Relaxed structures from a DFT study of gaseous ZrEtCl3; name: trichloro(ethyl)zirconium

They can include metastable forms and fragments. An ion may have rearranged or come apart. Learned potentials proposed many of the starting structures.

The neutral form of ZrEtCl3 (2 C, 3 Cl, 5 H and 1 Zr atoms, singlet), relaxed in ωB97X-D3(BJ):
11
pbc="F F F"
Zr -0.361 0.438 1.485
C 0.417 0.064 -1.433
C -0.041 -0.81 -0.256
H -0.327 0.825 -1.683
H 0.584 -0.533 -2.335
H 1.355 0.58 -1.209
H -0.975 -1.337 -0.487
H 0.707 -1.575 -0.009
Cl -2.038 1.931 0.85
Cl -1.027 -1.017 3.177
Cl 1.706 1.435 1.9

The cation of ZrEtCl3 (2 C, 3 Cl, 5 H and 1 Zr atoms, charge +1, doublet), relaxed in ωB97X-D3(BJ):
11
pbc="F F F"
Zr -0.816 -0.713 1.007
C 1.036 0.734 -0.423
C -0.169 0.239 -1.147
H 1.519 -0.002 0.247
H 1.82 0.886 -1.186
H 0.883 1.682 0.093
H -0.136 -0.726 -1.659
H -0.933 0.936 -1.482
Cl -2.951 -1.293 0.496
Cl 0.486 -2.548 1.353
Cl -0.739 0.804 2.702

The anion of ZrEtCl3 (2 C, 3 Cl, 5 H and 1 Zr atoms, charge -1, doublet), relaxed in ωB97X-D3(BJ):
11
pbc="F F F"
Zr -0.436 0.388 1.541
C 0.471 0.134 -1.463
C 0.015 -0.793 -0.326
H -0.3 0.876 -1.698
H 0.7 -0.398 -2.398
H 1.374 0.687 -1.18
H -0.88 -1.353 -0.629
H 0.793 -1.539 -0.11
Cl -2.406 1.505 0.627
Cl -1.21 -0.533 3.668
Cl 1.881 1.028 1.968
